Relaxed structures from a DFT study of these cases:
- an O vacancy with added 2 H near the interface of amorphous Al2O3 on amorphous InGa3Zn2O8
- an O vacancy near the interface of amorphous Al2O3 on amorphous InGa3Zn2O8

They can include metastable forms and reference structures, such as a clean host or a free molecule. Learned potentials proposed many of the starting structures, and made any amorphous part.

A periodic cell (Al52Ga30H2In10O157Zn20), relaxed in HSE06:
271
Lattice="11 0 0 0 11 0 0 0 25.3497" pbc="T T T"
Ga 8.374 3.942 0.209
O 7.866 9.377 0.23
O 0.291 9.921 0.273
In 2.527 3.908 0.401
Zn 7.551 0.325 0.686
Zn 3.602 0.7 0.674
O 5.602 7.196 0.695
Ga 5.539 5.243 0.94
Ga 9.59 9.101 0.923
Ga 3.451 7.343 0.967
O 3.684 5.474 1.123
O 8.96 5.495 1.14
O 5.782 3.2 1.185
In 10.99 6.202 1.246
O 1.523 7.734 1.181
O 8.998 2.868 1.581
O 0.362 1.004 1.74
O 2.977 2.32 1.672
Zn 10.941 2.888 1.665
O 3.296 10.137 1.738
Zn 1.452 9.719 1.884
O 8.999 10.562 2.123
O 6.285 0.363 2.173
O 0.752 4.488 2.347
O 9.888 7.816 2.331
Ga 6.062 2.11 2.597
O 3.947 7.829 2.734
O 6 5.521 2.768
Zn 8.32 6.441 2.752
Ga 10.304 0.387 3.137
O 7.252 8.018 3.062
Zn 8.688 3.72 3.24
Ga 5.626 7.296 3.299
Ga 3.869 9.885 3.444
In 7.297 10.021 3.444
Ga 2.839 2.021 3.45
O 0.4 9.853 3.6
O 4.668 2.545 3.843
O 7.321 2.467 3.887
Zn 4.784 4.579 3.881
O 0.963 6.732 3.876
Ga 10.741 8.093 3.955
O 2.895 0.363 4.14
Ga 1.277 4.824 4.081
O 10.046 1.839 4.286
O 8.705 5.269 4.287
Zn 2.819 7.134 4.251
O 5.438 9.743 4.376
O 1.788 2.964 4.579
O 3.122 5.218 4.661
O 8.656 10.675 4.899
O 2.973 8.905 4.99
O 5.162 7.202 5.126
Zn 1.637 10.337 5.129
Ga 8.331 1.53 5.162
Ga 5.477 2.455 5.55
O 5.916 4.25 5.591
O 10.084 8.033 5.637
O 0.546 4.711 5.824
Zn 10.706 2.925 5.878
Ga 4.614 8.818 5.941
O 6.644 1.127 5.998
In 7.818 4.984 6.182
Zn 4.818 5.834 6.384
O 8.745 2.877 6.454
In 2.454 3.843 6.517
Zn 10.786 6.35 6.609
In 9.158 9.575 6.661
O 4.071 2.424 6.754
O 0.727 10.272 6.766
O 4.551 10.406 6.968
O 7.143 9.173 7.225
Ga 6.328 10.805 7.255
O 9.186 5.766 7.439
O 0.981 2.5 7.454
O 6.323 5.985 7.621
O 1.335 7.063 7.567
O 3.665 5.043 7.731
O 4.251 8.025 7.749
Zn 1.535 0.647 7.809
O 8.985 0.285 7.93
Ga 0.937 8.771 7.889
In 8.107 2.185 8.444
Ga 4.493 1.89 8.457
O 10.15 8.928 8.511
O 6.182 1.125 8.6
Zn 2.947 6.678 8.697
In 6.199 7.784 8.743
Ga 3.912 9.76 8.663
O 3.213 0.685 8.895
Ga 5.457 4.796 8.919
O 7.117 3.941 9.027
O 2.135 9.415 9.094
Ga 0.367 2.734 9.24
Zn 8.817 5.092 9.189
O 9.655 3.232 9.469
O 0.363 0.836 9.621
O 5.518 9.639 9.646
Ga 9.728 10.864 9.636
O 4.51 3.232 9.714
O 1.611 3.953 9.858
O 4.856 6.247 9.929
O 7.785 7.214 9.936
Ga 9.48 7.88 9.891
O 10.139 6.24 10.274
Zn 6.493 0.129 10.42
O 8.381 0.944 10.393
Zn 2.066 0.107 10.457
O 2.289 6.867 10.695
Ga 3.06 3.332 10.863
O 9.707 9.439 10.942
In 0.768 5.427 11.147
H 5.91 2.376 11.219
O 3.027 9.884 11.547
O 2.316 1.802 11.564
O 6.147 1.56 11.68
In 8.956 2.526 11.735
Zn 7.696 6.187 11.682
Ga 4.286 6.337 11.721
Ga 2.22 8.326 11.883
O 10.711 3.701 11.967
O 3.55 4.612 12.091
O 7.864 4.341 12.173
O 5.963 6.843 12.358
Ga 9.766 9.027 12.749
O 10.261 1.123 12.782
O 0.576 8.274 12.838
Ga 1.027 1.543 12.891
O 8.471 7.676 12.919
Zn 3.563 0.002 13.028
O 3.424 7.454 13.03
O 0.858 5.595 13.271
Ga 5.327 1.512 13.437
Ga 6.704 8.116 13.47
Al 10.953 4.144 13.641
O 6.674 9.922 13.614
O 1.679 0.008 13.651
O 8.202 2.26 13.81
O 5.71 3.302 13.838
Al 7.418 3.871 13.829
Zn 3.995 4.095 13.899
O 1.155 2.928 14.086
Al 0.744 7.076 14.14
O 9.671 10.018 14.28
Ga 9.438 1.035 14.553
O 9.614 4.516 14.716
Al 3.708 7.532 14.838
O 7.28 5.37 14.89
H 6.001 1.148 14.984
O 4.109 5.724 15.071
O 10.329 7.245 15.113
O 5.744 7.61 15.06
O 3.327 9.367 15.063
Al 6.72 10.703 15.151
O 2.011 6.918 15.318
Al 1.891 10.488 15.289
Al 8.895 6.181 15.438
O 3.049 3.558 15.625
Al 5.769 5.886 15.749
Al 9.902 8.924 15.674
Al 2.321 5.25 15.835
O 8.19 0.3 15.938
O 10.489 2.044 15.88
Al 1.357 2.58 15.87
O 8.31 8.124 15.948
O 2.19 1.019 16.093
O 0.543 9.634 16.115
O 0.765 4.383 16.283
Al 9.81 3.678 16.434
O 5.804 9.815 16.375
Al 6.711 8.25 16.695
Al 4.12 9.419 16.676
O 5.626 4.363 16.81
O 8.058 2.934 16.911
O 8.976 5.255 16.999
O 4.062 7.692 16.955
Al 4.058 3.71 17.074
O 6.685 6.493 17.236
Al 7.987 1.254 17.442
Al 7.318 4.497 17.386
O 2.862 5.194 17.599
O 2.891 10.209 17.567
O 4.208 2.19 17.838
O 1.544 2.575 17.85
Al 1.104 9.591 17.851
Al 2.662 1.034 17.954
Al 2.984 7.003 18.155
O 1.499 7.915 18.24
O 6.525 0.674 18.286
O 10.301 3.494 18.274
Al 1.128 4.339 18.27
O 6.978 8.664 18.416
O 10.344 9.128 18.388
O 9.38 0.854 18.505
O 0.954 0.24 18.618
Al 10.935 1.835 18.607
O 0.18 5.771 18.625
Al 7.334 6.947 18.924
Al 9.494 5.11 19.005
Al 10.812 7.467 19.039
O 7.574 4.804 19.113
Al 5.171 1.593 19.248
O 9.056 6.901 19.176
Al 6.453 10.146 19.38
Al 9.518 10.304 19.421
O 3.463 0.861 19.677
O 4.825 9.368 19.658
O 3.585 6.799 19.766
O 1.957 4.284 20.026
O 6.019 2.962 20.141
O 6.079 6.512 20.105
O 0.539 1.927 20.297
O 8.012 10.114 20.26
Al 1.049 0.177 20.514
Al 6.252 4.756 20.517
O 5.828 0.519 20.622
O 2.121 9.722 20.578
O 9.865 4.725 20.718
O 0.257 7.496 20.746
Al 5.016 7.863 20.667
Al 3.806 10.406 20.696
Al 3.018 5.514 20.807
O 10.471 10.441 20.86
Al 1.411 3.079 21.229
O 4.452 4.639 21.377
Al 6.656 1.872 21.47
Al 0.139 5.828 21.577
Al 1.786 8.159 21.564
O 6.313 8.626 21.677
O 1.913 6.275 21.935
O 3.667 8.267 21.87
Al 7.689 9.598 21.921
O 8.328 2.376 21.973
O 7.264 4.913 22.041
O 2.79 2.475 22.228
Al 8.934 4.231 22.159
O 1.128 0.407 22.301
O 0.554 4.032 22.403
O 4.005 10.943 22.473
Al 4.225 3.427 22.647
Al 10.708 10.213 22.636
O 9.18 9.076 22.743
O 5.711 2.49 22.842
O 9.885 6.038 22.823
O 7.201 0.121 22.876
Al 2.593 0.861 23.046
O 0.893 8.849 23.058
Al 6.644 5.807 23.444
O 5.077 6.439 23.398
Al 8.525 1.392 23.462
Al 4.296 7.962 23.471
Al 5.469 10.831 23.511
Al 9.33 7.494 23.564
O 10.03 0.513 23.89
O 9.333 3.762 23.931
O 7.655 7.138 24.043
Al 0.094 4.002 24.065
O 5.449 9.183 24.168
O 4.107 3.515 24.406
O 2.963 8.042 24.625
O 2.169 0.596 24.698
Al 5.762 2.615 24.755
O 6.699 4.614 24.822
Al 1.133 8.411 24.791
O 5.166 0.892 24.883
O 7.58 1.939 24.865
O 0.974 5.178 25.018
O 10.343 7.73 25.005
O 0.577 2.627 25.069
Al 6.648 8.219 25.061
Al 0.459 0.782 25.224

A periodic cell (Al52Ga30H2In10O157Zn20), relaxed in HSE06:
271
Lattice="11 0 0 0 11 0 0 0 25.3497" pbc="T T T"
Ga 8.373 3.947 0.223
O 7.863 9.382 0.22
O 0.283 9.919 0.268
In 2.524 3.906 0.414
Zn 7.55 0.335 0.694
Zn 3.603 0.689 0.67
O 5.593 7.194 0.679
Ga 9.582 9.101 0.92
Ga 5.534 5.245 0.955
Ga 3.443 7.342 0.975
O 3.678 5.474 1.124
O 8.957 5.5 1.142
O 5.779 3.202 1.194
In 10.985 6.202 1.247
O 1.516 7.733 1.181
O 8.985 2.867 1.597
O 0.344 1 1.744
O 2.973 2.306 1.668
Zn 10.928 2.886 1.662
O 3.283 10.12 1.725
Zn 1.433 9.725 1.887
O 8.979 10.565 2.118
O 6.266 0.368 2.168
O 0.757 4.481 2.331
O 9.868 7.815 2.318
Ga 6.036 2.111 2.611
O 3.934 7.818 2.743
O 5.98 5.522 2.784
Zn 8.301 6.415 2.764
Ga 10.273 0.397 3.142
O 7.24 8.006 3.062
Zn 8.688 3.668 3.286
Ga 5.613 7.296 3.331
Ga 2.824 2.018 3.45
Ga 3.847 9.868 3.437
In 7.27 10.014 3.43
O 0.368 9.854 3.589
O 4.644 2.545 3.854
O 7.279 2.45 3.922
Zn 4.764 4.586 3.91
O 0.919 6.725 3.871
Ga 10.705 8.097 3.948
O 2.874 0.351 4.121
Ga 1.255 4.809 4.076
O 9.991 1.848 4.291
O 8.67 5.243 4.303
Zn 2.776 7.13 4.25
O 5.416 9.721 4.363
O 1.766 2.954 4.574
O 3.085 5.222 4.653
O 8.611 10.675 4.892
O 2.947 8.899 4.987
O 5.152 7.191 5.149
Zn 1.613 10.338 5.113
Ga 8.279 1.512 5.205
Ga 5.437 2.443 5.571
O 5.863 4.247 5.623
O 10.019 8.028 5.619
O 0.496 4.69 5.805
Zn 10.648 2.917 5.9
Ga 4.593 8.81 5.946
O 6.602 1.127 6.071
In 7.763 4.956 6.197
Zn 4.757 5.857 6.432
O 8.7 2.863 6.488
In 2.406 3.838 6.526
Zn 10.711 6.326 6.556
In 9.069 9.562 6.646
O 0.612 10.289 6.699
O 4.018 2.419 6.755
O 4.502 10.398 6.959
O 7.068 9.155 7.214
Ga 6.268 10.792 7.336
O 9.135 5.752 7.437
O 0.926 2.488 7.458
O 1.246 7.059 7.502
O 3.571 5.072 7.734
O 6.27 5.98 7.668
O 4.189 7.993 7.746
Zn 1.478 0.618 7.771
Ga 0.833 8.765 7.792
O 8.905 0.275 7.925
Ga 4.423 1.886 8.466
In 8.026 2.145 8.486
O 10.071 8.932 8.501
Ga 3.835 9.737 8.636
O 6.103 1.115 8.674
Zn 2.819 6.676 8.689
In 6.147 7.788 8.778
O 3.134 0.688 8.877
O 7.111 3.946 9.027
Ga 5.438 4.795 8.96
O 2.036 9.445 8.951
Zn 8.775 5.058 9.176
Ga 0.352 2.704 9.255
O 9.619 3.173 9.514
O 0.28 0.818 9.626
O 5.436 9.635 9.602
Ga 9.651 10.81 9.627
O 4.467 3.271 9.66
O 1.613 3.913 9.864
Ga 9.469 7.883 9.912
O 4.846 6.241 9.995
O 7.745 7.325 10
O 10.024 6.191 10.299
Zn 1.93 0.03 10.38
O 8.282 0.811 10.434
Zn 6.305 0.154 10.551
O 2.059 6.847 10.616
Ga 3.09 3.328 10.879
O 9.842 9.416 10.97
In 0.678 5.361 11.134
O 2.901 9.766 11.393
O 2.405 1.748 11.546
H 6.964 2.461 11.553
In 8.991 2.512 11.652
Zn 7.901 6.237 11.726
Ga 4.481 6.255 11.807
O 10.897 3.493 11.938
Ga 2.176 8.208 11.867
O 5.255 0.8 12.056
O 3.644 4.563 12.147
O 8.311 4.48 12.315
O 6.121 6.765 12.455
Zn 3.637 0.058 12.609
O 10.3 1.102 12.831
Ga 1.067 1.577 12.842
Ga 9.847 9.092 12.8
O 3.51 7.421 12.941
Ga 6.348 1.916 13.027
O 8.586 7.74 12.967
O 0.619 8.289 12.975
O 0.611 5.597 13.273
Ga 6.817 8.12 13.5
O 1.95 0.114 13.59
Al 10.942 4.03 13.623
O 6.776 9.904 13.636
O 8.128 2.111 13.771
O 6.047 3.546 13.862
Zn 4.23 4.05 13.933
Al 7.835 4.049 13.964
O 1.211 2.902 14.108
Al 0.638 7.033 14.226
O 9.767 10.042 14.376
Ga 9.477 0.981 14.593
H 5.723 1.104 14.633
O 9.561 4.081 14.695
Al 3.738 7.511 14.752
O 7.468 5.555 14.956
O 4.21 5.746 15.047
O 5.812 7.667 15.09
O 3.374 9.3 15.065
Al 6.62 10.798 15.093
O 2.053 6.847 15.229
Al 2.023 10.507 15.208
O 10.329 7.261 15.345
O 3.159 3.557 15.599
Al 5.864 5.941 15.732
Al 2.38 5.21 15.801
Al 8.744 6.529 15.844
Al 10.013 9.012 15.824
O 8.095 0.371 15.905
Al 1.426 2.543 15.87
O 10.563 1.934 15.967
O 2.311 1.007 16.083
O 8.353 8.322 16.083
O 0.692 9.675 16.082
O 0.815 4.35 16.25
Al 9.865 3.611 16.444
O 5.79 9.897 16.381
Al 6.697 8.366 16.726
Al 4.143 9.387 16.676
O 5.699 4.447 16.827
O 8.095 2.922 16.948
O 9.063 5.214 17.023
O 4.164 7.673 17.015
Al 4.136 3.741 17.07
O 6.886 6.561 17.186
Al 7.383 4.474 17.416
Al 7.991 1.238 17.451
O 2.91 5.186 17.577
O 2.975 10.212 17.599
O 4.282 2.229 17.846
O 1.611 2.564 17.829
Al 1.212 9.611 17.817
Al 2.742 1.042 17.944
Al 3.036 6.986 18.16
O 1.554 7.921 18.204
O 6.547 0.681 18.32
O 10.365 3.477 18.273
Al 1.174 4.32 18.26
O 10.375 9.13 18.257
O 9.41 0.822 18.473
O 6.965 8.689 18.455
O 1.003 0.231 18.597
Al 10.978 1.803 18.554
O 0.236 5.768 18.597
Al 7.377 6.979 18.939
Al 9.549 5.115 18.987
Al 10.88 7.47 18.987
O 7.617 4.835 19.123
O 9.112 6.927 19.116
Al 5.212 1.613 19.265
Al 6.467 10.166 19.428
Al 9.549 10.274 19.379
O 3.507 0.885 19.673
O 4.841 9.384 19.69
O 3.598 6.793 19.782
O 1.973 4.277 20.024
O 6.064 2.982 20.145
O 6.096 6.522 20.084
O 0.558 1.915 20.263
O 8.054 10.124 20.259
Al 1.069 0.173 20.492
Al 6.277 4.772 20.526
O 2.153 9.73 20.57
O 5.859 0.54 20.65
O 9.889 4.748 20.7
O 0.299 7.507 20.702
Al 5.035 7.871 20.678
Al 3.824 10.428 20.7
Al 3.03 5.506 20.816
O 10.514 10.389 20.815
Al 1.405 3.071 21.22
O 4.468 4.635 21.377
Al 6.684 1.899 21.486
Al 0.154 5.846 21.559
Al 1.812 8.165 21.557
O 6.353 8.63 21.659
O 1.917 6.271 21.936
O 3.682 8.263 21.879
Al 7.716 9.613 21.922
O 8.355 2.391 21.986
O 7.288 4.928 22.043
O 2.789 2.481 22.227
Al 8.97 4.261 22.164
O 1.132 0.412 22.279
O 0.533 4.017 22.395
O 4.011 10.955 22.473
Al 10.726 10.209 22.614
Al 4.229 3.428 22.653
O 9.202 9.08 22.736
O 5.723 2.505 22.848
O 9.887 6.057 22.791
O 7.219 0.124 22.885
Al 2.591 0.866 23.043
O 0.909 8.849 23.047
O 5.089 6.438 23.375
Al 8.537 1.395 23.469
Al 6.653 5.804 23.454
Al 4.296 7.953 23.483
Al 5.478 10.835 23.51
Al 9.334 7.498 23.561
O 10.043 0.513 23.874
O 9.338 3.795 23.945
O 7.662 7.139 24.044
Al 0.102 3.994 24.068
O 5.454 9.183 24.156
O 4.104 3.513 24.41
O 2.961 8.034 24.628
O 2.164 0.589 24.691
Al 5.765 2.622 24.763
O 6.695 4.613 24.83
Al 1.132 8.409 24.789
O 5.17 0.897 24.881
O 7.589 1.945 24.868
O 0.977 5.176 25.014
O 10.348 7.727 24.996
O 0.572 2.619 25.071
Al 6.648 8.219 25.06
Al 0.455 0.777 25.225
